Relaxed surfaces of Nb3Te4 (P63/m)

Miller indices refer to the conventional cell with roughly a = 10.6 Å, c = 3.6 Å. A slab's termination, or an adsorbate's site, needn't be the most stable one. Unless it was free, the lattice is the bulk crystal's, which may come from another functional.

A (10-10) slab (12 Nb and 16 Te atoms), relaxed in LDA with the first 11 atoms held:
28
Lattice="3.5711 0 0 0 10.5854 0 0 0 31.5786" pbc="T T F"
Nb 2.678 2.161 11.869
Nb 0.893 6.788 12.814
Nb 2.678 9.091 13.023
Nb 0.893 3.132 13.968
Te 2.678 1.076 14.403
Te 2.678 5.293 14.447
Te 0.893 8.44 15.021
Nb 0.893 5.959 16.557
Te 0.893 3.221 16.884
Te 2.678 7.364 18.12
Nb 2.678 4.626 18.447
Nb 0.893 0.567 7.556
Te 0.893 8.5 7.582
Te 2.678 2.112 8.924
Nb 2.678 9.912 9.199
Te 2.678 7.44 10.811
Te 0.893 4.218 11.43
Te 0.893 10.583 11.377
Te 2.678 2.227 20.104
Te 0.893 9.636 20.435
Te 0.893 5.375 20.56
Nb 2.678 7.559 20.969
Nb 0.893 1.478 22.086
Nb 2.678 3.958 22.233
Nb 0.893 8.648 22.947
Te 2.678 6.623 23.595
Te 2.678 0.065 23.822
Te 0.893 3.215 24.197

A (21-31) slab (30 Nb and 40 Te atoms), relaxed in LDA:
70
Lattice="11.1716 0 0 2.7319 12.474 0 0 0 27.1659" pbc="T T F"
Te 2.78 12.102 7.683
Te 1.872 3.201 7.777
Nb 5.326 11.423 7.752
Te 7.755 0.323 7.87
Te 2.522 8.473 8.17
Te 4.437 0.702 8.558
Nb 11.77 10.548 8.603
Nb 2.448 5.71 8.682
Te 6.488 9.425 9.044
Te 10.069 8.556 9.128
Nb 4.173 3.419 9.155
Te 5.077 5.938 9.238
Nb 8.894 11.031 9.195
Nb 1.713 0.834 9.641
Nb 3.879 10.484 9.709
Te 10.369 1.896 10.321
Te 6.683 2.777 10.34
Te 11.633 5.377 10.434
Nb 7.853 0.288 10.661
Nb 12.455 7.965 10.809
Te 12.585 10.805 11.074
Nb 3.126 5.666 11.255
Nb 5.026 0.849 11.437
Te 2.97 2.777 11.406
Te 3.881 8.292 11.689
Te 5.272 11.754 11.763
Te 8.921 10.873 11.86
Nb 11.251 0.387 12.431
Nb 11.545 3.263 12.435
Te 9.017 4.245 12.753
Te 10.517 7.743 12.792
Te 5.486 5.129 12.936
Nb 6.626 2.641 13.095
Te 8.606 0.657 13.381
Nb 11.244 10.315 13.507
Nb 1.967 8.042 13.658
Te 1.873 5.227 13.785
Nb 3.853 3.243 14.071
Te 4.993 0.755 14.229
Te 1.462 1.639 14.413
Te 2.693 10.615 14.374
Nb 10.106 2.621 14.731
Nb 10.4 5.497 14.735
Te 4.29 7.485 15.306
Te 7.938 6.604 15.403
Te 9.33 10.066 15.477
Nb 5.452 5.035 15.729
Te 7.509 3.107 15.76
Nb 7.353 0.218 15.911
Te 11.798 7.553 16.092
Nb 11.927 10.393 16.357
Nb 2.626 5.596 16.504
Te 10.018 0.507 16.731
Te 3.796 3.107 16.825
Te 11.281 3.988 16.845
Nb 8.766 5.05 17.525
Nb 9.332 7.874 17.457
Te 8.134 12.42 17.928
Nb 6.306 2.465 18.011
Nb 4.317 7.327 17.971
Te 3.142 9.802 18.038
Te 6.723 8.933 18.121
Nb 8.031 0.173 18.484
Te 6.042 5.182 18.607
Nb 12.612 7.81 18.563
Te 10.688 9.885 18.996
Te 2.724 5.561 19.296
Te 8.607 2.683 19.389
Nb 7.884 6.935 19.414
Te 10.431 6.256 19.483

A (30-31) slab (30 Nb and 40 Te atoms), relaxed in LDA with the first 28 atoms held:
70
Lattice="10.5854 0 0 5.2927 14.1002 0 0 0 27.4843" pbc="T T F"
Te 7.364 9.22 11.531
Nb 5.959 6.847 11.558
Nb 7.454 13.83 11.637
Te 5.293 4.118 12.001
Te 11.661 4.09 12.034
Nb 6.788 1.7 12.08
Te 12.731 13.145 12.438
Te 8.44 5.849 12.725
Te 4.217 0.803 13.129
Nb 9.091 3.193 13.082
Te 10.585 0.775 13.162
Nb 3.132 5.164 13.525
Te 13.807 9.773 13.631
Nb 4.626 12.146 13.605
Nb 5.959 9.561 13.88
Te 7.364 11.934 13.853
Nb 2.161 2.443 13.959
Te 5.293 6.832 14.323
Nb 6.788 4.414 14.402
Te 11.661 6.804 14.355
Te 7.439 1.758 14.759
Te 8.44 8.562 15.047
Nb 9.091 5.906 15.404
Te 4.217 3.516 15.451
Te 10.585 3.488 15.483
Nb 3.132 7.877 15.847
Nb 9.919 0.759 15.926
Te 13.807 12.487 15.953
Te 6.574 12.693 7.375
Te 8.485 0.306 8.004
Te 5.392 9.43 8.355
Nb 14.66 11.958 8.699
Te 3.373 4.459 8.861
Te 7.387 6.445 9.147
Nb 8.329 13.897 9.07
Nb 4.723 6.817 9.19
Te 5.328 1.391 9.401
Nb 5.966 4.195 9.502
Nb 7.253 11.207 9.533
Te 1.049 1.44 9.71
Te 12.738 10.474 9.818
Nb 12.173 13.166 9.815
Te 8.448 3.089 10.372
Nb 9.109 0.441 10.735
Te 9.555 12.13 10.708
Te 5.294 12.149 10.99
Nb 3.15 2.448 11.17
Nb 4.628 9.436 11.216
Te 3.175 7.101 11.351
Te 2.117 0.506 16.133
Nb 2.143 5.158 16.314
Nb 5.958 12.271 16.269
Te 5.292 9.557 16.495
Nb 6.769 7.166 16.75
Te 11.616 9.577 16.777
Te 7.43 4.518 17.112
Nb 8.998 8.541 17.669
Te 8.433 11.233 17.667
Te 4.244 6.167 17.775
Nb 9.912 3.412 17.982
Nb 13.918 10.5 17.951
Te 10.55 6.215 18.083
Nb 0.57 0.789 18.294
Te 8.491 1.162 18.337
Nb 12.842 7.81 18.414
Te 1.919 3.147 18.623
Nb 6.511 9.749 18.785
Te 5.193 12.277 19.129
Te 7.393 7.301 19.48
Te 4.011 9.014 20.109

A (21-31) slab (30 Nb and 40 Te atoms), relaxed in LDA with the first 30 atoms held:
70
Lattice="11.1716 0 0 2.7319 12.474 0 0 0 28.7223" pbc="T T F"
Nb 5.065 8.229 11.85
Nb 5.414 11.129 11.898
Te 7.711 0.58 12.431
Te 1.626 3.113 12.429
Te 2.895 12.151 12.364
Nb 11.631 10.579 12.696
Nb 2.386 5.713 12.942
Te 2.447 8.556 12.911
Te 4.159 0.623 13.325
Nb 4.219 3.466 13.293
Nb 8.878 11.074 13.54
Te 4.98 6.066 13.807
Te 10.066 8.599 13.804
Te 6.442 9.502 13.872
Nb 3.923 10.524 14.337
Nb 1.54 0.95 14.385
Te 10.193 1.972 14.85
Te 6.57 2.875 14.918
Te 11.656 5.407 14.915
Nb 7.757 0.4 15.183
Nb 12.416 8.008 15.429
Te 12.477 10.851 15.397
Te 3.017 2.917 15.812
Nb 3.078 5.76 15.78
Nb 5.004 0.895 16.027
Te 3.838 8.361 16.294
Te 8.924 10.894 16.291
Te 5.301 11.797 16.359
Nb 11.222 0.344 16.824
Nb 11.57 3.245 16.872
Te 6.018 7.355 7.441
Nb 6.493 8.809 9.66
Te 2.904 0.96 9.849
Nb 5.98 6.168 9.772
Te 4.014 9.864 9.83
Te 11.538 10.736 9.893
Te 3.328 6.186 10.132
Nb 12.749 8.418 10.463
Te 8.096 10.873 10.634
Nb 3.58 3.456 10.661
Nb 5.298 1.208 11.06
Te 11.151 6.382 11.132
Te 6.237 3.741 11.244
Nb 9.993 8.888 11.159
Te 7.683 7.21 11.545
Te 9.071 4.368 17.405
Te 5.433 5.18 17.387
Te 10.532 7.797 17.472
Nb 6.613 2.715 17.733
Te 8.636 0.791 17.788
Nb 11.271 10.421 17.964
Te 1.851 5.269 18.161
Nb 1.939 8.078 18.359
Nb 3.764 3.242 18.56
Te 4.98 0.785 18.809
Te 2.768 10.659 18.762
Te 1.338 1.628 18.905
Nb 10.668 5.575 19.27
Nb 10.017 2.677 19.354
Nb 5.303 4.805 20.039
Te 9.32 10.138 19.977
Nb 7.465 0.207 20.055
Te 4.271 7.331 20.147
Nb 11.946 10.337 20.517
Te 7.375 3.004 20.571
Nb 2.494 5.388 20.684
Te 11.8 7.555 20.954
Te 9.811 0.387 21.349
Te 3.72 3.084 21.377
Te 11.227 4.061 21.401

A (12-31) slab (30 Nb and 40 Te atoms), relaxed in LDA with the first 28 atoms held:
70
Lattice="11.1716 0 0 -2.7319 12.474 0 0 0 28.1931" pbc="T T F"
Nb 9.571 1.394 11.803
Te 0.658 8.61 11.799
Te 6.885 11.111 11.762
Nb 6.107 3.034 11.879
Nb -1.244 6.619 11.946
Te -0.734 11.998 11.876
Nb -1.936 9.444 12.221
Nb 4.616 0.555 12.287
Te 8.725 4.065 12.29
Nb 1.152 2.195 12.364
Te 1.106 4.952 12.405
Te 7.333 7.453 12.367
Te 7.135 0.937 13.343
Te 4.729 4.947 13.31
Te 10.758 0.932 14.248
Nb -0.459 3.689 14.29
Te 1.799 10.905 14.286
Te 3.139 1.819 14.363
Nb 7.248 5.329 14.366
Nb -0.103 8.914 14.433
Nb -0.795 11.739 14.707
Nb 5.758 2.85 14.774
Te -1.305 6.36 14.777
Nb 2.294 4.49 14.85
Te 2.248 7.247 14.891
Te 8.475 9.748 14.854
Te 8.277 3.231 15.83
Te 5.871 7.242 15.797
Te 9.941 0.451 7.33
Nb 7.488 10.36 7.808
Te 2.647 0.213 8.261
Te 5.747 8.767 8.986
Te -0.569 6.25 9.243
Te -1.614 9.529 9.241
Nb 5.828 11.626 9.365
Nb 4.934 0.773 9.611
Te 7.542 1.779 9.575
Nb 8.821 4.314 9.723
Te 6.278 5.163 9.694
Nb 8.103 7.192 9.832
Nb 8.485 12.256 9.784
Te -0.024 2.573 9.877
Nb 0.744 10.854 10.057
Te 3.576 2.717 10.843
Te 3.324 11.055 10.782
Te 5.719 0.708 16.732
Te 4.321 4.21 16.741
Te 0.723 3.291 16.758
Nb 0.691 6.032 16.832
Nb 8.4 7.625 16.867
Nb 1.077 11.222 16.992
Te -0.151 8.692 17.125
Nb 3.149 1.683 17.242
Nb 6.909 5.177 17.334
Nb 3.42 6.786 17.389
Te -1.482 12.144 17.376
Te 3.435 9.527 17.648
Te 9.453 5.475 18.318
Te 7.108 9.636 18.363
Nb 1.53 8.341 19.094
Nb -1.447 9.874 19.052
Nb 4.78 1.047 19.214
Nb 4.164 3.927 19.327
Te 6.677 2.997 19.424
Te 1.855 5.658 19.352
Te 5.396 6.507 19.506
Nb 8.048 7.401 19.507
Te 2.374 2.009 19.932
Te 0.967 11.024 19.946
Te -0.795 7.973 20.842

A (11-20) slab (12 Nb and 16 Te atoms), relaxed in LDA with the first 11 atoms held:
28
Lattice="3.5711 0 0 0 18.3345 0 0 0 26.361" pbc="T T F"
Te 0.893 8.549 11.532
Nb 0.893 5.633 11.622
Te 0.893 15.854 11.607
Nb 2.678 3.534 12.593
Te 2.678 11.648 12.608
Te 2.678 0.618 12.683
Nb 0.893 13.646 13.259
Te 2.678 6.068 13.678
Nb 0.893 17.39 14.088
Te 0.893 3.056 14.754
Te 2.678 15.279 14.754
Te 2.678 9.612 7.446
Nb 0.893 8.123 8.933
Te 2.678 5.99 9.343
Te 0.893 12.334 9.309
Nb 2.678 10.224 10.144
Te 0.893 3.141 10.531
Nb 2.678 13.782 10.998
Nb 2.678 0.951 15.417
Te 0.893 12.214 15.822
Nb 2.678 4.735 16.299
Te 0.893 17.716 16.831
Te 0.893 6.771 16.997
Nb 0.893 14.763 16.979
Nb 2.678 12.864 17.78
Te 2.678 2.467 17.942
Nb 0.893 4.49 18.349
Te 2.678 15.171 19.088

A (10-11) slab (24 Nb and 32 Te atoms), relaxed in LDA:
56
Lattice="10.5854 0 0 5.2927 9.8383 0 0 0 27.5357" pbc="T T F"
Te 6.541 7.039 7.148
Te 10.653 7.394 7.268
Te 3.309 0.44 8.03
Te 2.377 4.174 8.294
Nb 4.103 6.202 8.289
Nb 11.198 9.791 8.622
Nb 7.361 5.025 8.677
Te 13.79 8.647 8.735
Te 7.245 2.24 9.143
Nb 8.516 7.518 9.18
Nb 4.524 2.468 9.336
Nb 12.136 6.598 9.585
Te 9.63 5.135 10.071
Te 5.284 4.985 10.277
Te 6.424 8.558 10.649
Te 10.563 8.522 10.815
Nb 14.451 7.301 11.117
Nb 5.932 1.324 11.519
Te 3.174 1.686 11.53
Nb 7.486 6.169 11.579
Te 12.766 5.272 11.961
Te 13.733 9.773 12.133
Nb 8.401 8.794 12.543
Te 7.357 3.439 12.632
Nb 4.599 3.759 12.645
Nb 12.1 7.728 13.004
Te 5.312 6.414 13.474
Te 9.498 6.433 13.476
Te 1.087 0.048 14.06
Te 5.274 0.068 14.061
Nb 14.363 8.592 14.532
Nb 5.986 2.722 14.89
Te 3.229 3.043 14.904
Nb 7.478 7.526 14.993
Te 12.731 6.547 15.402
Te 8.405 1.209 15.575
Nb 3.1 0.312 15.957
Te 7.411 4.796 16.006
Nb 4.653 5.157 16.016
Nb 12.013 9.019 16.419
Te 5.315 7.797 16.721
Te 9.454 7.761 16.886
Te 5.302 1.496 17.259
Te 0.955 1.346 17.464
Nb 14.328 9.721 17.95
Nb 6.061 4.013 18.199
Te 3.341 4.241 18.393
Nb 7.362 8.801 18.356
Te 12.673 7.673 18.8
Nb 3.225 1.456 18.859
Nb 4.68 6.529 18.913
Nb 6.483 0.279 19.247
Te 8.208 2.308 19.242
Te 7.276 6.041 19.506
Te 5.225 8.926 20.267
Te 9.337 9.28 20.388
